Relaxed structures: CaAuZn2Ge

In CaAuZn2Ge, every Ca atom was replaced by Sr, Y or La. Each began in the structure of CaAuZn2Ge, and the atoms and the lattice relaxed within its symmetry.

CaAuZn2Ge (I4mm), relaxed in AM05 (VASP):
{"group": "I4mm", "cell": {"a": 4.136, "c": 11.076}, "sites": [["Au", "2a", 0, 0, 0.6178], ["Ca", "2a", 0, 0, 0.0017], ["Ge", "2a", 0, 0, 0.3915], ["Zn", "4b", 0, 0.5, 0.2611]]}

CaAuZn2Ge (I4mm), relaxed in vdW-DF-C09 (SIESTA):
{"group": "I4mm", "cell": {"a": 4.089, "c": 11.319}, "sites": [["Au", "2a", 0, 0, 0.6165], ["Ca", "2a", 0, 0, 0.0032], ["Ge", "2a", 0, 0, 0.3924], ["Zn", "4b", 0, 0.5, 0.2606]]}

SrAuZn2Ge (I4mm), relaxed in PBEsol (our DFT code):
{"group": "I4mm", "cell": {"a": 4.276, "c": 10.938}, "sites": [["Au", "2a", 0, 0, 0.6226], ["Ge", "2a", 0, 0, 0.3876], ["Sr", "2a", 0, 0, 0.0034], ["Zn", "4b", 0, 0.5, 0.2598]]}

SrAuZn2Ge (I4mm), relaxed in AM05 (VASP):
{"group": "I4mm", "cell": {"a": 4.283, "c": 10.946}, "sites": [["Au", "2a", 0, 0, 0.6225], ["Ge", "2a", 0, 0, 0.3877], ["Sr", "2a", 0, 0, 0.0034], ["Zn", "4b", 0, 0.5, 0.2599]]}

SrAuZn2Ge (I4mm), relaxed in vdW-DF-C09 (SIESTA):
{"group": "I4mm", "cell": {"a": 4.254, "c": 11.108}, "sites": [["Au", "2a", 0, 0, 0.6223], ["Ge", "2a", 0, 0, 0.3879], ["Sr", "2a", 0, 0, 0.0033], ["Zn", "4b", 0, 0.5, 0.2599]]}

YAuZn2Ge (I4mm), relaxed in AM05 (VASP):
{"group": "I4mm", "cell": {"a": 4.001, "c": 11.415}, "sites": [["Au", "2a", 0, 0, 0.6189], ["Ge", "2a", 0, 0, 0.4009], ["Y", "2a", 0, 0, 0.991], ["Zn", "4b", 0, 0.5, 0.2612]]}

YAuZn2Ge (I4mm), relaxed in vdW-DF-C09 (SIESTA):
{"group": "I4mm", "cell": {"a": 3.999, "c": 11.506}, "sites": [["Au", "2a", 0, 0, 0.618], ["Ge", "2a", 0, 0, 0.3992], ["Y", "2a", 0, 0, 0.9952], ["Zn", "4b", 0, 0.5, 0.2604]]}

LaAuZn2Ge (I4mm), relaxed in AM05 (VASP):
{"group": "I4mm", "cell": {"a": 4.227, "c": 10.973}, "sites": [["Au", "2a", 0, 0, 0.6256], ["Ge", "2a", 0, 0, 0.3956], ["La", "2a", 0, 0, 0.9932], ["Zn", "4b", 0, 0.5, 0.2594]]}

LaAuZn2Ge (I4mm), relaxed in vdW-DF-C09 (SIESTA):
{"group": "I4mm", "cell": {"a": 4.211, "c": 11.125}, "sites": [["Au", "2a", 0, 0, 0.6241], ["Ge", "2a", 0, 0, 0.3941], ["La", "2a", 0, 0, 0.9971], ["Zn", "4b", 0, 0.5, 0.259]]}

SrAuZn2Ge (I4mm), held on the lattice of CaAuZn2Ge, relaxed in r2SCAN (our DFT code):
{"group": "I4mm", "cell": {"a": 4.162, "c": 11.125}, "sites": [["Au", "2a", 0, 0, 0.6202], ["Ge", "2a", 0, 0, 0.3876], ["Sr", "2a", 0, 0, 0.0031], ["Zn", "4b", 0, 0.5, 0.2612]]}

SrAuZn2Ge (I4mm), held on the lattice of CaAuZn2Ge, relaxed in PBEsol (our DFT code):
{"group": "I4mm", "cell": {"a": 4.129, "c": 11.081}, "sites": [["Au", "2a", 0, 0, 0.6196], ["Ge", "2a", 0, 0, 0.3888], ["Sr", "2a", 0, 0, 0.0026], ["Zn", "4b", 0, 0.5, 0.2612]]}

SrAuZn2Ge (I4mm), held on the lattice of CaAuZn2Ge, relaxed in AM05 (VASP):
{"group": "I4mm", "cell": {"a": 4.136, "c": 11.077}, "sites": [["Au", "2a", 0, 0, 0.6195], ["Ge", "2a", 0, 0, 0.3889], ["Sr", "2a", 0, 0, 0.0025], ["Zn", "4b", 0, 0.5, 0.2612]]}

SrAuZn2Ge (I4mm), held on the lattice of CaAuZn2Ge, relaxed in vdW-DF-C09 (SIESTA):
{"group": "I4mm", "cell": {"a": 4.09, "c": 11.318}, "sites": [["Au", "2a", 0, 0, 0.6189], ["Ge", "2a", 0, 0, 0.3898], ["Sr", "2a", 0, 0, 0.0025], ["Zn", "4b", 0, 0.5, 0.2611]]}
